Relaxed crystal structures

RbAg3Te2 (P-1), relaxed in r2SCAN+rVV10:
{"group": "P-1", "cell": {"a": 9.054, "b": 4.565, "c": 9.185, "alpha": 88.36, "beta": 112.23, "gamma": 105.97}, "sites": [["Rb", "2i", 0.2697, 0.1453, 0.0478], ["Ag", "2i", 0.1229, 0.0394, 0.4137], ["Ag", "2i", 0.6155, 0.3116, 0.5408], ["Ag", "2i", 0.8289, 0.4476, 0.3749], ["Te", "2i", 0.4039, 0.1861, 0.704], ["Te", "2i", 0.9567, 0.4924, 0.7773]]}

Na3CuTe2 (Pnma), relaxed in r2SCAN+rVV10:
{"group": "Pnma", "cell": {"a": 11.828, "b": 4.419, "c": 12.183}, "sites": [["Na", "4c", 0.0554, 0.25, 0.1151], ["Na", "4c", 0.2051, 0.25, 0.8064], ["Na", "4c", 0.3728, 0.25, 0.0543], ["Cu", "4c", 0.1251, 0.25, 0.3704], ["Te", "4c", 0.3056, 0.25, 0.4859], ["Te", "4c", 0.4733, 0.25, 0.8133]]}

NaTl3Te2 (C2/m), relaxed in r2SCAN+rVV10:
{"group": "C2/m", "cell": {"a": 17.339, "b": 4.683, "c": 12.246, "beta": 119.19}, "sites": [["Na", "4i", 0.0837, 0, 0.1707], ["Tl", "4i", 0.1525, 0, 0.5411], ["Tl", "4i", 0.2707, 0, 0.8669], ["Tl", "4i", 0.4287, 0, 0.2682], ["Te", "4i", 0.1161, 0, 0.9419], ["Te", "4i", 0.3657, 0, 0.6478]]}

Te2Se3Br (P-1), relaxed in r2SCAN+rVV10:
{"group": "P-1", "cell": {"a": 4.084, "b": 8.298, "c": 11.571, "alpha": 94.8, "beta": 102.8, "gamma": 84.65}, "sites": [["Te", "2i", 0.2075, 0.3239, 0.4121], ["Te", "2i", 0.2707, 0.9231, 0.8491], ["Se", "2i", 0.3466, 0.8403, 0.0713], ["Se", "2i", 0.121, 0.6186, 0.3913], ["Se", "2i", 0.3107, 0.3239, 0.1808], ["Br", "2i", 0.3822, 0.0306, 0.6346]]}
